Relaxed point defects in Ba3SnO5 (P4/ncc)

Each is one defect in a periodic cell, named by the atoms that it adds and removes. Nearby atoms may have rearranged, and its site needn't be the most stable one. Unless it was free, the lattice is the bulk crystal's, which may come from another functional.

K in place of one Ba atom (Ba23KO40Sn8, charge +1), loosely relaxed in r2SCAN:
72
Lattice="7.5097 7.5097 0 -7.5097 7.5097 0 0 0 12.2585" pbc="T T T"
Sn -0.029 0.039 0.044
Sn 3.683 3.81 0.009
Sn -0.042 7.504 0.039
Sn 3.768 11.239 0.045
O -4.434 9.696 1.136
O 1.295 6.733 1.247
O -2.898 4.97 1.308
O -6.257 6.74 1.296
O -1.333 8.288 1.298
O 6.148 8.326 1.257
O 2.939 9.948 1.267
O 1.982 3.206 1.405
O 4.502 4.943 1.359
O -0.019 11.27 2.545
Ba 1.301 8.947 3.061
Ba 4.979 9.682 3.141
Ba -2.316 9.977 3.081
Ba 2.283 12.579 3.059
Ba -1.361 13.608 3.062
Ba 2.454 5.387 3.166
Ba -1.658 6.288 3.17
Ba -5.928 8.73 3.19
O -3.775 7.502 3.746
O 3.75 7.545 3.704
O -0.686 1.374 4.846
O 0.608 6.177 4.846
O 2.384 3.101 4.85
O -2.391 4.41 4.868
O -0.811 8.856 4.915
O 2.431 10.49 4.887
O -2.457 12.079 4.919
O 0.752 13.727 4.893
Sn -0.027 0.029 6.12
Sn 3.716 3.785 6.122
Sn -0.041 7.52 6.126
Sn 3.753 11.257 6.116
Ba -0.01 3.765 6.215
Ba -0.016 11.283 6.161
Ba -3.782 7.521 6.405
Ba 3.727 7.53 6.358
O 2.878 5.079 7.334
O -4.572 5.031 7.355
O -1.311 6.711 7.378
O 6.197 6.736 7.36
O -6.249 8.347 7.356
O 1.263 8.321 7.35
O -3.002 10.017 7.379
O 4.551 9.968 7.36
O -0.034 3.77 8.765
O -0.018 11.285 8.763
Ba 2.322 2.382 9.225
Ba -2.378 5.116 9.198
Ba 5.104 5.155 9.218
Ba 1.342 6.14 9.209
Ba -1.422 8.92 9.241
Ba 6.103 8.903 9.217
Ba 2.34 9.891 9.228
Ba 1.351 13.628 9.226
O -3.786 7.507 9.527
O 3.715 7.522 9.579
O -2.666 2.847 10.942
O 2.587 4.662 10.92
O 0.855 1.136 10.956
O -0.966 6.395 10.98
O 0.808 8.815 11.096
O -2.518 10.432 11.102
O -0.915 13.738 11.133
O 2.493 12.207 11.156
K -0.045 3.772 11.802
Ba -3.759 7.356 12.093
Ba 3.718 7.534 12.169
Ba -0.03 11.281 12.171

K in place of one Ba atom (Ba23KO40Sn8, atomic moments summing to 0.9 μB), loosely relaxed in r2SCAN:
72
Lattice="7.5097 7.5097 0 -7.5097 7.5097 0 0 0 12.2585" pbc="T T T"
Sn -0.002 0.052 0.035
Sn 0.026 7.52 0.041
Sn 3.717 11.217 0.039
Sn 3.498 3.674 0.125
O 1.414 6.782 1.204
O 6.176 8.343 1.245
O -4.145 9.457 1.174
O -2.933 4.949 1.301
O 4.55 4.876 1.315
O -6.275 6.725 1.303
O 2.992 9.87 1.26
O 1.777 3.521 1.374
O -1.189 8.272 1.383
O 0.01 11.27 2.543
Ba 1.309 8.959 3.043
Ba -1.358 13.612 3.047
Ba -5.877 8.836 3.057
Ba 5.003 9.69 3.126
Ba -2.297 9.984 3.061
Ba 2.277 12.609 3.07
Ba 2.476 5.395 3.168
Ba -1.679 6.284 3.175
O 3.805 7.557 3.72
O -3.801 7.456 3.783
O -0.648 1.374 4.814
O 0.604 6.168 4.848
O 2.385 3.113 4.857
O -2.379 4.4 4.877
O -0.802 8.852 4.92
O 2.434 10.487 4.892
O -2.443 12.084 4.927
O 0.717 13.662 4.934
Sn -0.025 0.03 6.106
Sn 3.722 3.793 6.122
Sn -0.038 7.515 6.13
Sn 3.757 11.253 6.118
Ba 0.004 3.748 6.207
Ba -0.024 11.275 6.164
Ba -3.801 7.527 6.413
Ba 3.738 7.539 6.367
O 2.891 5.093 7.335
O -4.572 5.015 7.366
O -1.321 6.718 7.375
O 6.184 6.776 7.367
O 1.265 8.316 7.355
O -6.259 8.358 7.353
O -3.01 10.013 7.373
O 4.569 9.972 7.359
O -0.03 3.78 8.753
O -0.054 11.295 8.762
Ba 2.347 2.397 9.246
Ba -2.372 5.132 9.19
Ba 1.348 6.123 9.227
Ba 6.099 8.9 9.226
Ba 2.335 9.893 9.248
Ba 1.332 13.62 9.226
Ba 5.055 5.141 9.271
Ba -1.442 8.948 9.263
O -3.799 7.47 9.491
O 3.702 7.538 9.581
O 0.86 1.143 10.932
O -2.691 2.907 10.898
O 2.623 4.69 10.93
O -0.959 6.421 11.008
O 0.749 8.873 11.068
O -2.659 10.418 11.074
O -0.934 13.789 11.118
O 2.395 12.154 11.175
K -0.108 3.793 11.781
Ba -3.679 7.342 12.078
Ba 3.786 7.413 12.181
Ba -0.189 11.294 12.177

K in place of one Ba atom (Ba23KO40Sn8, charge -1), relaxed in r2SCAN:
72
Lattice="7.5097 7.5097 0 -7.5097 7.5097 0 0 0 12.2585" pbc="T T T"
Sn -0.029 7.515 0.002
Sn 7.499 7.501 0.006
Ba -3.824 7.535 0.081
Ba 3.728 7.51 0.081
O -3.045 5.13 1.22
O 4.5 5.102 1.224
O -6.225 6.647 1.189
O 1.3 6.779 1.239
O -1.375 8.271 1.202
O 6.132 8.251 1.179
O -4.505 9.947 1.21
O 3.01 9.953 1.218
O -0.09 3.851 2.482
O -0.032 11.24 2.55
Ba -2.273 2.347 3.039
Ba 2.284 5.092 3.038
K 1.394 1.397 3.064
Ba -5.155 5.242 3.09
Ba -1.399 6.108 3.063
Ba 1.432 8.943 3.062
Ba -2.423 9.787 3.09
Ba -1.41 13.604 3.062
O 3.729 7.482 3.582
O -3.654 7.419 3.653
O -0.864 1.29 4.947
O 2.444 3.006 4.915
O -2.378 4.464 4.91
O 0.764 6.139 4.924
O -0.728 8.814 4.894
O 2.443 10.523 4.908
O -2.406 12.014 4.907
O 0.742 13.644 4.945
Ba 0.029 3.687 6.05
Sn -3.73 3.759 6.131
Sn 3.758 3.78 6.132
Sn 0.008 7.482 6.128
Ba 3.785 7.527 6.147
Ba 0 11.242 6.056
Sn -0.006 15.01 6.122
Ba -3.775 7.544 6.183
O 1.337 8.25 7.346
O -4.473 5.103 7.35
O 3.032 5.115 7.367
O -1.336 6.784 7.368
O 6.195 6.762 7.384
O -6.202 8.277 7.354
O 4.49 9.947 7.391
O -2.999 9.97 7.376
O 0.012 3.751 8.646
O 0.018 11.256 8.643
Ba 2.334 2.334 9.191
Ba -2.325 5.18 9.193
Ba 1.431 6.098 9.188
Ba -1.414 8.936 9.198
Ba 6.083 8.916 9.208
Ba 2.334 9.84 9.193
Ba -2.326 12.688 9.191
Ba 1.411 13.597 9.176
O -3.754 7.521 9.743
O 3.751 7.523 9.751
O 0.77 1.302 11.03
O -2.401 3.037 11.038
O 2.464 4.509 11.011
O -0.722 6.17 11.018
O 0.742 8.841 11.04
O -2.389 10.542 11.023
O 2.441 12.002 10.996
O -0.743 13.696 11.005
Ba 0.037 3.732 12.212
Ba 0.022 11.288 12.244
Sn -3.747 3.778 12.256
Sn -3.727 11.263 12.257
